Relaxed surfaces of Cs4Ta7Se14 (Pm)

Miller indices refer to the conventional cell with roughly a = 9.3 Å, b = 9.1 Å, c = 9.3 Å, beta = 119.7°. A slab's termination, or an adsorbate's site, needn't be the most stable one. Unless it was free, the lattice is the bulk crystal's, which may come from another functional.

A (010) slab with Cs2Se14Ta7 beyond the crystal's formula (6 Cs, 28 Se and 14 Ta atoms), relaxed in r2SCAN:
48
Lattice="9.2987 0 0 -4.624 8.0949 0 0 0 34.5112" pbc="T T F"
Cs 5.309 0.859 8.377
Se 7.344 0.495 11.102
Se 1.36 1.638 11.062
Se 4.656 2.805 11.109
Se -1.299 3.924 11.082
Se 2.048 5.113 11.066
Se 5.367 6.247 11.075
Se -0.634 7.377 11.099
Ta 5.319 0.855 12.716
Ta -0.592 2.026 12.724
Ta 2.636 3.184 12.716
Ta 6.024 4.327 12.715
Ta 0.062 5.429 12.703
Ta 3.382 6.651 12.697
Ta -2.645 7.822 12.7
Se 7.317 0.488 14.343
Se 4.653 2.787 14.348
Se 2.065 5.144 14.342
Se 5.362 6.255 14.338
Se -0.644 7.365 14.313
Se 1.377 1.628 14.385
Se -1.288 3.931 14.364
Cs 5.058 0.6 17.256
Cs 0.935 3.821 17.256
Cs 6.01 4.397 17.256
Cs 4.639 8.085 17.256
Se 1.377 1.628 20.126
Se -1.288 3.931 20.147
Se 7.317 0.488 20.168
Se 4.653 2.787 20.163
Se 2.065 5.144 20.169
Se 5.362 6.255 20.174
Se -0.644 7.365 20.198
Ta 5.319 0.855 21.795
Ta -0.592 2.026 21.787
Ta 2.636 3.184 21.795
Ta 6.024 4.327 21.796
Ta 0.062 5.429 21.808
Ta 3.382 6.651 21.814
Ta -2.645 7.822 21.811
Se 7.344 0.495 23.409
Se 1.36 1.638 23.449
Se 4.656 2.805 23.402
Se -1.299 3.924 23.429
Se 2.048 5.113 23.446
Se 5.367 6.247 23.436
Se -0.634 7.377 23.413
Cs 5.309 0.859 26.134

A (010) slab with Cs2Se28Ta14 beyond the crystal's formula (10 Cs, 56 Se and 28 Ta atoms), relaxed in r2SCAN:
94
Lattice="9.3225 0 0 -0.0982 16.1485 0 0 0 34.5112" pbc="T T F"
Cs 2.768 3.075 8.283
Se 8.021 3.757 11.049
Se 5.355 6.075 11.042
Se 2.658 8.374 11.044
Se 3.952 15.313 11.048
Se 7.381 0.319 11.096
Se 1.393 1.449 11.069
Se 4.733 2.634 11.122
Se 2.02 4.955 11.107
Se 8.672 7.253 11.105
Se 6.031 9.553 11.104
Se 0.006 10.695 11.059
Se 3.336 11.844 11.085
Se 6.632 12.997 11.054
Se 0.664 14.163 11.096
Ta 5.342 0.651 12.711
Ta 8.744 1.873 12.691
Ta 2.684 2.99 12.714
Ta 6.076 4.221 12.712
Ta 9.287 5.285 12.7
Ta 3.408 6.512 12.693
Ta 6.632 7.568 12.708
Ta 0.698 8.814 12.701
Ta 3.98 9.868 12.674
Ta 7.377 11.132 12.702
Ta 1.309 12.208 12.696
Ta 4.652 13.438 12.684
Ta 7.956 14.504 12.684
Ta 2.003 15.709 12.719
Se 7.392 0.312 14.306
Se 4.724 2.642 14.331
Se 2.013 4.977 14.3
Se 8.668 7.245 14.333
Se 2.672 8.383 14.349
Se 6.022 9.562 14.319
Se 3.357 11.811 14.297
Se 6.62 13.032 14.341
Se 0.644 14.146 14.34
Se 1.395 1.471 14.368
Se 8.039 3.725 14.356
Se 5.339 6.069 14.395
Se 0.015 10.709 14.381
Se 3.955 15.294 14.389
Cs 5.469 0.68 17.256
Cs 2.638 3.386 17.256
Cs 7.482 5.387 17.256
Cs 4.635 8.132 17.256
Cs 0.732 8.687 17.256
Cs 7.22 11.408 17.256
Cs 2.707 13.365 17.256
Cs 9.215 16.113 17.256
Se 1.395 1.471 20.143
Se 5.339 6.069 20.116
Se 0.015 10.709 20.13
Se 3.955 15.294 20.122
Se 7.392 0.312 20.205
Se 4.724 2.642 20.18
Se 8.039 3.725 20.155
Se 2.013 4.977 20.211
Se 8.668 7.245 20.179
Se 2.672 8.383 20.162
Se 6.022 9.562 20.193
Se 3.357 11.811 20.214
Se 6.62 13.032 20.171
Se 0.644 14.146 20.171
Ta 5.342 0.651 21.8
Ta 8.744 1.873 21.82
Ta 2.684 2.99 21.797
Ta 6.076 4.221 21.799
Ta 9.287 5.285 21.811
Ta 3.408 6.512 21.818
Ta 6.632 7.568 21.803
Ta 0.698 8.814 21.81
Ta 3.98 9.868 21.837
Ta 7.377 11.132 21.809
Ta 1.309 12.208 21.815
Ta 4.652 13.438 21.828
Ta 7.956 14.504 21.827
Ta 2.003 15.709 21.792
Se 7.381 0.319 23.415
Se 1.393 1.449 23.442
Se 4.733 2.634 23.389
Se 2.02 4.955 23.404
Se 8.672 7.253 23.406
Se 6.031 9.553 23.407
Se 3.336 11.844 23.426
Se 0.664 14.163 23.415
Se 8.021 3.757 23.462
Se 5.355 6.075 23.469
Se 2.658 8.374 23.467
Se 0.006 10.695 23.452
Se 6.632 12.997 23.458
Se 3.952 15.313 23.463
Cs 2.768 3.075 26.228

A (010) slab with Cs2Se14Ta7 beyond the crystal's formula (14 Cs, 56 Se and 28 Ta atoms), relaxed in r2SCAN:
98
Lattice="9.2987 0 0 0.0507 16.1899 0 0 0 34.5112" pbc="T T F"
Cs 6.616 2.281 8.494
Cs 1.435 6.939 8.499
Cs 1.507 12.548 8.457
Se 5.401 6.233 11.042
Se 6.782 13.185 11.048
Se 7.392 0.449 11.128
Se 1.401 1.622 11.055
Se 4.692 2.774 11.133
Se 8.074 3.935 11.071
Se 2.114 5.057 11.107
Se 8.702 7.403 11.1
Se 2.773 8.604 11.064
Se 6.089 9.736 11.089
Se 0.09 10.844 11.07
Se 3.471 12.023 11.126
Se 0.79 14.367 11.123
Se 4.102 15.477 11.055
Ta 5.345 0.799 12.725
Ta 8.755 2.023 12.727
Ta 2.682 3.115 12.743
Ta 6.081 4.334 12.706
Ta 0.095 5.449 12.71
Ta 3.434 6.683 12.69
Ta 6.683 7.783 12.696
Ta 0.783 8.944 12.716
Ta 4.106 10.067 12.736
Ta 7.415 11.294 12.715
Ta 1.415 12.368 12.716
Ta 4.839 13.59 12.709
Ta 8.062 14.698 12.725
Ta 2.142 15.944 12.71
Se 7.37 0.477 14.345
Se 4.725 2.775 14.346
Se 2.12 5.133 14.324
Se 5.396 6.237 14.332
Se 8.7 7.375 14.31
Se 3.451 12.033 14.334
Se 0.805 14.341 14.317
Se 1.408 1.609 14.41
Se 8.062 3.933 14.357
Se 2.745 8.561 14.372
Se 6.113 9.719 14.363
Se 0.093 10.852 14.364
Se 6.792 13.203 14.379
Se 4.083 15.451 14.354
Cs 5.143 0.618 17.256
Cs 1.001 3.82 17.256
Cs 6.076 4.395 17.256
Cs 4.742 8.074 17.256
Cs 0.499 8.67 17.256
Cs 5.608 11.879 17.256
Cs 1.458 12.484 17.256
Cs 0.054 16.129 17.256
Se 1.408 1.609 20.101
Se 2.745 8.561 20.139
Se 6.113 9.719 20.148
Se 0.093 10.852 20.147
Se 6.792 13.203 20.132
Se 7.37 0.477 20.166
Se 4.725 2.775 20.165
Se 8.062 3.933 20.154
Se 2.12 5.133 20.188
Se 5.396 6.237 20.179
Se 8.7 7.375 20.201
Se 3.451 12.033 20.177
Se 0.805 14.341 20.194
Se 4.083 15.451 20.157
Ta 5.345 0.799 21.786
Ta 8.755 2.023 21.785
Ta 2.682 3.115 21.768
Ta 6.081 4.334 21.805
Ta 0.095 5.449 21.801
Ta 3.434 6.683 21.821
Ta 6.683 7.783 21.815
Ta 0.783 8.944 21.795
Ta 4.106 10.067 21.775
Ta 7.415 11.294 21.796
Ta 1.415 12.368 21.795
Ta 4.839 13.59 21.802
Ta 8.062 14.698 21.786
Ta 2.142 15.944 21.801
Se 7.392 0.449 23.383
Se 4.692 2.774 23.378
Se 8.074 3.935 23.441
Se 2.114 5.057 23.404
Se 8.702 7.403 23.411
Se 2.773 8.604 23.447
Se 6.089 9.736 23.422
Se 0.09 10.844 23.441
Se 3.471 12.023 23.385
Se 0.79 14.367 23.389
Se 1.401 1.622 23.457
Se 5.401 6.233 23.469
Se 6.782 13.185 23.463
Se 4.102 15.477 23.456
Cs 6.616 2.281 26.017
Cs 1.435 6.939 26.012
Cs 1.507 12.548 26.054

A (010) slab with Se14Ta7 beyond the crystal's formula (4 Cs, 28 Se and 14 Ta atoms), relaxed in r2SCAN:
46
Lattice="9.2987 0 0 -4.624 8.0949 0 0 0 28.7553" pbc="T T F"
Se 7.325 0.514 8.205
Se 1.36 1.659 8.164
Se 4.663 2.793 8.203
Se -1.286 3.934 8.211
Se 2.081 5.123 8.187
Se 5.39 6.254 8.199
Se -0.618 7.397 8.212
Ta 5.325 0.88 9.821
Ta -0.58 2.006 9.837
Ta 2.655 3.17 9.826
Ta 6.014 4.303 9.814
Ta 0.092 5.448 9.803
Ta 3.391 6.696 9.8
Ta -2.636 7.872 9.805
Se 5.384 6.262 11.436
Se -0.639 7.369 11.426
Se 7.315 0.5 11.474
Se 1.382 1.645 11.521
Se 4.658 2.794 11.482
Se -1.277 3.942 11.466
Se 2.094 5.157 11.453
Cs 5.05 0.61 14.378
Cs 0.936 3.854 14.378
Cs 6.037 4.414 14.378
Cs 4.646 8.079 14.378
Se 1.382 1.645 17.234
Se 7.315 0.5 17.282
Se 4.658 2.794 17.274
Se -1.277 3.942 17.29
Se 2.094 5.157 17.302
Se 5.384 6.262 17.32
Se -0.639 7.369 17.329
Ta 5.325 0.88 18.935
Ta -0.58 2.006 18.919
Ta 2.655 3.17 18.929
Ta 6.014 4.303 18.941
Ta 0.092 5.448 18.952
Ta 3.391 6.696 18.955
Ta -2.636 7.872 18.951
Se 7.325 0.514 20.55
Se -1.286 3.934 20.545
Se -0.618 7.397 20.544
Se 1.36 1.659 20.591
Se 4.663 2.793 20.552
Se 2.081 5.123 20.568
Se 5.39 6.254 20.557

A (010) slab (8 Cs, 28 Se and 14 Ta atoms), relaxed in r2SCAN:
50
Lattice="9.2987 0 0 -4.624 8.0949 0 0 0 34.5112" pbc="T T F"
Cs 0.055 0.285 8.519
Cs 6.019 4.062 8.465
Se 7.288 0.516 11.087
Se 1.396 1.695 11.118
Se 4.653 2.76 11.132
Se -1.251 3.94 11.1
Se 2.056 5.117 11.057
Se 5.372 6.246 11.071
Se -0.62 7.419 11.067
Ta 5.317 0.837 12.745
Ta -0.622 2.006 12.734
Ta 6.021 4.309 12.721
Ta 0.081 5.511 12.702
Ta 3.356 6.673 12.69
Ta -2.605 7.824 12.702
Ta 2.689 3.231 12.753
Se -1.265 3.955 14.343
Se 5.36 6.263 14.309
Se -0.653 7.381 14.347
Se 7.326 0.485 14.363
Se 1.382 1.644 14.373
Se 4.681 2.792 14.382
Se 2.067 5.173 14.354
Cs 5.113 0.615 17.256
Cs 0.964 3.809 17.256
Cs 6.069 4.436 17.256
Cs -4.609 8.081 17.256
Se 7.326 0.485 20.148
Se 1.382 1.644 20.138
Se 4.681 2.792 20.129
Se -1.265 3.955 20.168
Se 2.067 5.173 20.157
Se 5.36 6.263 20.202
Se -0.653 7.381 20.164
Ta 5.317 0.837 21.766
Ta -0.622 2.006 21.777
Ta 2.689 3.231 21.758
Ta 6.021 4.309 21.79
Ta 0.081 5.511 21.809
Ta 3.356 6.673 21.821
Ta -2.605 7.824 21.809
Se 7.288 0.516 23.424
Se 1.396 1.695 23.394
Se 4.653 2.76 23.379
Se -1.251 3.94 23.411
Se 5.372 6.246 23.44
Se -0.62 7.419 23.444
Se 2.056 5.117 23.454
Cs 0.055 0.285 25.992
Cs 6.019 4.062 26.046
